Relaxed structures from a DFT study of a Si dangling bond (backed by three N) near the interface of SiO2 on Si3N4

They can include metastable forms and reference structures, such as a clean host or a free molecule. Learned potentials proposed many of the starting structures, and made any amorphous part.

A periodic cell (H21N162O150Si194, charge -1), relaxed in HSE06:
527
Lattice="11.3 11.3 0 -11.3 11.3 0 0.0291 0.0511 25.4063" pbc="T T T"
O -4.999 10.147 0.142
O 6.303 10.147 0.144
Si -4.434 8.628 0.246
Si 6.866 8.627 0.248
Si -8.085 9.73 0.312
Si 3.216 9.728 0.312
O -0.804 10.589 0.327
O 10.494 10.589 0.328
O -2.289 5.901 0.361
N 1.791 6.475 0.354
N -0.583 7.87 0.438
O -2.288 17.2 0.361
N 1.793 17.776 0.356
N -0.583 19.17 0.438
Si -1.669 2.256 0.701
Si -1.668 13.557 0.697
O 5 5.921 0.791
N -7.107 8.37 0.816
N 4.193 8.369 0.817
O 5 17.223 0.791
O -0.219 2.953 0.949
N 1.677 9.269 0.88
O -0.219 14.253 0.947
N 1.676 20.569 0.882
Si 1.152 2.031 1.066
N -7.523 11.146 1.092
N 3.778 11.145 1.091
Si 1.151 13.331 1.064
Si -5.168 16.099 1.083
Si 6.13 16.099 1.084
N -3.001 3.1 1.298
Si 3.48 3.838 1.332
Si -5.793 10.912 1.288
Si 5.509 10.912 1.289
N -3.001 14.401 1.294
Si 3.48 15.137 1.332
Si -1.291 6.617 1.414
Si -1.291 17.917 1.415
N -5.033 12.34 1.621
N 6.268 12.34 1.625
O -8.744 13.849 1.68
O 2.556 13.847 1.677
N -6.21 14.816 1.724
N 5.09 14.816 1.726
N -4.673 7.966 1.83
N 6.627 7.966 1.831
N -2.038 12.176 1.825
N 9.263 12.176 1.83
Si -0.68 11.134 1.885
Si 10.62 11.132 1.887
N -0.097 5.512 2.009
Si 1.523 6.138 1.976
N -0.096 16.812 2.01
Si 1.523 17.438 1.978
Si -3.526 12.903 2.077
Si 7.774 12.902 2.082
N 0.677 0.887 2.216
N 0.677 12.187 2.214
N 2.714 4.968 2.341
N 2.714 16.266 2.342
N -4.187 5.286 2.429
Si -6.267 8.419 2.379
Si 5.034 8.419 2.381
N -4.187 16.586 2.428
Si 1.304 9.197 2.578
Si 1.305 20.497 2.58
Si -5.782 13.459 2.724
Si 5.517 13.46 2.726
Si -3.265 3.898 2.81
N -6.096 10.059 2.802
N 5.204 10.059 2.804
Si -3.264 15.198 2.807
N -2.152 7.111 2.897
H -1.029 9.06 2.947
N -0.318 9.776 2.852
Si -7.545 11.023 2.889
Si 3.755 11.024 2.888
N -2.151 18.411 2.899
N -0.317 21.075 2.854
Si -3.907 6.925 2.956
Si -3.905 18.225 2.958
H -1.028 20.36 2.952
N 1.473 7.548 3.082
N 1.474 18.848 3.082
N -4.226 13.851 3.41
N 7.074 13.851 3.415
Si -0.322 4.62 3.463
H 3.619 6.893 3.473
N -8.917 10.187 3.514
N 2.383 10.186 3.511
Si -0.322 15.922 3.465
H 3.615 18.199 3.474
N -6.993 12.569 3.632
N 4.305 12.57 3.632
N 0.873 3.423 3.74
N -1.811 3.849 3.743
N -6.896 7.487 3.688
N 4.403 7.488 3.69
N 0.873 14.724 3.74
N -1.811 15.149 3.741
Si 0.706 1.691 3.833
Si 0.706 12.993 3.83
Si 2.377 4.238 3.851
Si 2.378 15.539 3.853
H -1.57 1.877 4.114
H -1.568 13.187 4.114
N -0.836 1.275 4.449
N -0.838 12.574 4.441
Si -1.649 6.718 4.535
Si -1.647 18.02 4.538
N -0.142 5.998 4.644
N -4.48 7.379 4.577
N 6.82 7.379 4.578
N -0.141 17.299 4.644
N 2.41 5.665 4.731
Si 1.341 6.918 4.728
N 2.412 16.966 4.73
Si 1.343 18.219 4.732
N -9.34 12.439 4.9
N 1.959 12.439 4.899
N 3.427 3.522 4.993
N 3.426 14.824 4.996
N -2.868 5.557 5.107
Si -9.408 10.714 5.106
Si 1.891 10.714 5.101
Si -7.777 13.159 5.108
Si 3.521 13.161 5.108
N -2.867 16.857 5.108
Si -6.062 7.203 5.161
Si 5.24 7.203 5.163
H -3.894 13.765 5.198
H 7.413 13.764 5.206
Si -2.275 4.024 5.463
Si -2.276 15.322 5.461
N 0.324 10.405 5.667
N 0.326 21.708 5.675
N -2.04 7.779 5.843
Si -1.02 11.603 5.777
Si 10.284 11.6 5.784
N -2.041 19.08 5.844
Si -3.52 6.85 5.92
Si -3.518 18.151 5.922
Si 3.305 4.986 5.961
N 4.865 5.66 6.017
N -3.246 14.011 5.952
N 8.059 14.014 5.961
Si 3.301 16.29 5.967
N 4.865 16.961 6.016
N 1.855 7.694 6.212
N -8.226 10.138 6.236
N 3.069 10.138 6.237
N 1.859 18.996 6.21
N -2.384 10.678 6.27
N 8.919 10.676 6.27
H -0.462 5.012 6.376
H -5.752 10.667 6.42
H 5.548 10.662 6.421
H -0.472 16.311 6.384
N -6.237 8.273 6.549
N 5.059 8.269 6.553
N -1.134 4.311 6.659
N -7.124 12.83 6.681
N 4.176 12.828 6.679
N -1.134 15.595 6.655
Si -7.948 8.518 6.798
Si 3.354 8.519 6.798
Si -2.011 9.083 6.893
Si -2.005 20.38 6.904
Si -7.022 11.127 6.973
Si 4.278 11.127 6.971
N -0.569 0.845 7.318
N -0.567 12.144 7.309
N 2.279 5.165 7.369
N -4.302 6.552 7.391
Si 0.352 10.634 7.376
N 2.278 16.469 7.37
Si -5.509 16.568 7.431
Si 5.788 16.569 7.432
N -4.303 17.851 7.39
Si 0.35 21.925 7.388
Si -3.833 13.783 7.546
Si 7.466 13.786 7.553
N -5.238 14.84 7.645
N 6.061 14.84 7.648
Si 1.83 6.787 7.742
N -3.61 9.158 7.732
N 7.683 9.16 7.724
Si -3.325 10.894 7.746
Si 7.973 10.892 7.741
Si -4.978 8.133 7.849
Si 1.821 18.094 7.751
Si 6.327 8.13 7.856
N -0.544 9.279 7.945
N -4.511 12.165 7.91
N 6.789 12.168 7.91
N -0.548 20.576 7.951
N -9.668 11.501 8.137
N 1.628 11.502 8.136
Si -6.622 13.844 8.086
Si 4.675 13.843 8.086
Si -1.046 3.787 8.246
N 0.587 3.151 8.265
N 3.164 7.686 8.323
N 0.589 14.448 8.267
Si -1.044 15.089 8.252
N 3.171 18.986 8.319
Si 0.535 1.485 8.411
Si 0.529 12.789 8.409
N -2.372 2.71 8.501
N -2.373 13.998 8.486
Si 1.957 4.058 8.628
Si 1.953 15.367 8.634
N -7.088 10.84 8.695
N 4.21 10.844 8.695
N 4.903 5.541 8.848
N 4.905 16.843 8.848
N 0.582 6.947 8.937
N -8.033 14.386 8.875
N 3.265 14.386 8.872
N 0.584 18.252 8.933
N -2.426 11.161 9.181
N 8.871 11.159 9.176
Si -5.642 11.666 9.232
Si 5.661 11.668 9.235
Si 0.239 8.602 9.295
Si 0.216 19.894 9.327
Si 4.3 7.015 9.439
Si -8.715 10.956 9.436
Si 2.59 10.97 9.429
Si 4.295 18.315 9.441
N -5.68 8.143 9.459
N 5.611 8.149 9.458
N -1.078 4.855 9.588
Si 9.408 12.749 9.574
Si -1.898 12.762 9.579
N -1.061 16.125 9.59
H -6.006 16.297 9.608
H 5.263 16.276 9.607
N -6.208 13.155 9.703
N 5.09 13.156 9.704
N 1.689 9.546 9.858
H -1.955 16.486 9.909
N 1.696 20.846 9.87
N -0.213 1.261 9.965
N -0.218 12.555 9.963
H -1.918 4.813 10.143
N 1.71 4.83 10.158
Si 0.248 5.737 10.2
N 1.71 16.128 10.158
Si 0.237 17.047 10.22
N -4.833 10.645 10.291
N 6.468 10.643 10.288
Si -7.74 13.592 10.409
Si 3.559 13.604 10.41
Si -3.249 11.177 10.671
Si 8.054 11.169 10.671
N -8.895 12.296 10.658
N 2.403 12.296 10.659
Si -5.428 9.134 10.839
Si 5.875 9.133 10.844
N -0.395 8.68 10.886
N -0.389 19.966 10.908
N 3.859 6.493 11.028
H -2.499 7.037 11.036
N -2.866 12.873 10.972
N 8.439 12.873 10.966
N 3.861 17.798 11.028
Si 2.929 5.021 11.344
Si 0.649 0.848 11.367
Si 0.649 12.158 11.362
Si 2.911 16.333 11.355
Si 1.175 9.21 11.457
Si 1.147 20.498 11.469
Si -1.551 18.736 11.587
N -7.633 14.774 11.704
N 3.665 14.781 11.706
N -0.13 6.251 11.835
Si -1.324 7.537 11.763
N -0.101 17.552 11.824
O -4.237 8.745 11.911
O 7.029 8.741 11.934
N -6.813 9.165 11.91
N 4.466 9.172 11.901
N -2.588 10.759 12.226
N 8.71 10.763 12.222
Si -7.547 7.638 12.315
Si 3.766 7.639 12.312
N -10.347 10.682 12.271
N 0.953 10.675 12.264
N 2.037 8.015 12.393
N 2.051 19.341 12.426
Si -2.217 12.475 12.481
Si 9.081 12.468 12.478
N -0.515 1.597 12.585
N -0.511 12.889 12.586
O 2.231 5.415 12.77
O 2.258 16.749 12.791
Si 1.156 6.616 12.927
O -5.708 16.042 12.934
O 5.612 16.034 12.935
Si 1.131 17.935 12.913
Si -3.855 9.939 12.991
Si 7.471 9.915 13.002
N -5.204 11.061 13.026
N 6.107 11.051 13.026
Si -6.775 14.834 13.248
Si 4.529 14.832 13.242
N -1.729 19.438 13.245
N -1.682 8.163 13.315
Si -6.681 10.237 13.303
Si 4.631 10.237 13.303
H -1.084 20.197 13.431
H -1.12 8.984 13.51
O -8.024 11.12 13.507
O 3.277 11.114 13.507
O -5.891 13.541 13.586
O 5.408 13.534 13.572
N -6.63 7.056 13.747
N 4.647 7.054 13.748
O -3.257 12.94 13.662
O 8.04 12.948 13.655
Si -9.588 10.748 13.783
Si 1.716 10.747 13.782
Si -5.287 5.964 13.907
O -3.835 6.749 13.888
Si -4.788 12.446 13.944
Si 6.514 12.439 13.938
Si -5.294 17.265 13.913
O -3.867 18.059 13.938
Si 0.113 1.881 14.123
Si 0.122 13.185 14.122
O 1.155 3.106 14.212
O 1.182 14.391 14.198
O 0.844 6.886 14.508
Si -2.885 7.942 14.511
O 0.832 18.201 14.506
Si -2.852 19.244 14.487
O 3.586 3.725 14.603
N -3.723 9.443 14.64
O -10.344 11.889 14.607
O 0.947 11.877 14.605
O 3.605 15.026 14.608
O 1.51 9.434 14.67
N 7.587 9.446 14.656
O 1.524 20.753 14.699
N -6.442 9.548 14.89
N 4.861 9.548 14.89
O -1.056 2.127 15.191
Si -6.778 7.92 15.233
Si 4.524 7.924 15.235
O -1.043 13.444 15.19
O -5.095 5.169 15.32
O -5.14 16.453 15.323
Si 2.235 3.297 15.416
Si 1.537 8.029 15.447
Si 2.248 14.596 15.411
Si 1.533 19.33 15.441
O -4.898 11.833 15.458
O 6.399 11.837 15.457
Si -5.008 10.195 15.615
Si 6.305 10.194 15.613
O 3.053 7.645 15.826
O 3.054 18.935 15.817
O -2.154 19.075 15.943
O -2.185 7.765 15.956
O 2.424 13.182 16.247
O -5.667 7.404 16.329
O 5.624 7.401 16.333
O -8.88 13.189 16.253
O 1.536 4.378 16.46
O 1.544 15.671 16.453
Si -4.966 5.978 16.706
Si -4.965 17.276 16.698
Si -1.056 1.979 16.788
O -0.794 5.804 16.834
Si -1.047 13.287 16.788
O -0.786 17.098 16.833
O 0.827 8.248 16.875
O 0.841 19.542 16.882
Si -2 6.798 17.232
O -5.132 9.973 17.231
O 6.166 9.977 17.231
O 8.759 12.84 17.172
O -2.535 12.852 17.168
Si -1.99 18.103 17.21
O 0.094 0.97 17.28
O -3.475 6.109 17.335
O 0.095 12.262 17.269
O -3.465 17.408 17.301
Si 0.21 4.667 17.389
Si -9.601 12.203 17.374
Si 1.7 12.201 17.369
Si 0.222 15.97 17.388
O -0.724 3.37 17.499
O -9.324 10.584 17.497
O 1.976 10.579 17.488
O -0.704 14.666 17.514
O 5.482 16.429 17.744
O -5.8 16.442 17.762
Si 1.226 9.254 18.093
Si 1.227 20.554 18.094
O -6.596 14.103 18.389
O 4.695 14.097 18.39
Si -5.45 10.775 18.607
Si 5.846 10.772 18.607
Si -3.31 13.09 18.552
Si 7.982 13.087 18.553
O -4.004 14.552 18.607
O 7.288 14.551 18.595
O -1.642 18.815 18.645
O -1.639 7.518 18.654
O -0.197 9.697 18.736
O -4.444 12.001 18.71
O 6.845 12.003 18.722
O -9.019 12.877 18.733
O 2.276 12.871 18.731
Si -5.476 15.219 18.744
Si 5.816 15.215 18.736
O -0.197 20.994 18.737
O -6.9 11.473 18.757
O 4.393 11.466 18.759
O 0.582 5.075 18.894
O 0.603 16.381 18.89
Si -7.456 12.949 19.132
Si 3.838 12.942 19.133
O 2.1 8.4 19.189
O 2.104 19.707 19.197
Si -1.315 8.846 19.543
Si -1.319 20.141 19.536
O -2.235 12.793 19.713
O 9.056 12.8 19.717
O -2.73 9.579 19.78
O 8.567 9.576 19.775
O -5.255 9.84 19.924
O 6.041 9.836 19.924
O 3.839 6.565 20.214
O -5.548 15.925 20.189
O 5.753 15.932 20.176
O 3.841 17.867 20.213
Si 0.736 4.963 20.492
Si 2.505 7.468 20.472
Si 0.742 16.267 20.489
Si 2.507 18.772 20.474
O 1.841 3.807 20.726
O -7.373 13.409 20.678
O 3.923 13.403 20.679
O 1.843 15.108 20.729
O 1.313 6.434 20.908
Si -3.926 9.843 20.854
Si 7.373 9.839 20.851
O 1.317 17.737 20.912
O -0.7 20.039 21.049
Si 4.842 5.613 21.084
O -0.693 8.744 21.052
Si 4.844 16.914 21.079
Si -2.325 12.286 21.245
Si 8.971 12.284 21.246
O -0.646 4.54 21.285
O -0.643 15.843 21.279
Si 3.135 3.241 21.51
O -3.63 11.324 21.496
O 7.668 11.32 21.495
Si 3.137 14.541 21.51
O -1.06 11.358 21.619
O 10.238 11.354 21.614
O 2.867 8.448 21.722
O 2.873 19.748 21.727
O 3.992 4.542 21.96
O -5.508 6.534 21.982
O 5.788 6.535 21.986
O -4.036 8.71 22.008
O 7.264 8.709 22.007
O -2.332 13.704 22.033
O 8.966 13.698 22.04
O 4.001 15.839 21.956
Si -0.463 9.951 22.14
Si -0.466 21.247 22.135
O 1.114 10.256 22.374
O 1.112 21.551 22.367
Si -1.259 3.549 22.456
Si -1.256 14.854 22.451
O -8.64 13.764 22.819
O 2.663 13.767 22.822
Si -4.492 7.405 22.877
Si 6.807 7.405 22.878
O -0.015 2.689 23
Si -9.118 9.199 22.968
Si 2.183 9.199 22.968
O -0.013 13.992 22.994
O -3.213 6.489 23.281
O -3.214 17.789 23.281
O -1.17 9.455 23.501
O -1.17 20.756 23.5
Si 1.406 2.946 23.684
O -1.978 4.331 23.682
Si 1.406 14.247 23.682
O -1.975 15.634 23.678
O 1.451 4.623 23.753
O 1.271 8.143 23.799
O 1.451 15.924 23.754
O 1.271 19.443 23.801
O 3.671 6.548 24.017
O 3.672 17.847 24.017
O -8.089 9.825 24.066
O 3.215 9.821 24.066
Si -2.969 5.364 24.436
N -5.191 7.789 24.394
N 6.109 7.789 24.395
Si -2.968 16.665 24.435
Si 2.536 5.508 24.59
Si 2.536 16.808 24.592
H -1.759 13.132 24.728
H 9.539 13.129 24.733
O 1.498 1.895 24.913
O 1.495 13.194 24.91
O -4.377 4.765 25.021
O -4.376 16.066 25.02
Si -6.596 7.167 25.14
Si 4.705 7.167 25.14
Si -1.344 9.269 25.092
Si -1.343 20.568 25.091
O 3.349 4.24 25.19
O 3.35 15.541 25.191
Si 1.072 7.992 25.391
O -2.862 8.887 25.355
O 8.438 8.886 25.355
Si 1.072 19.293 25.393
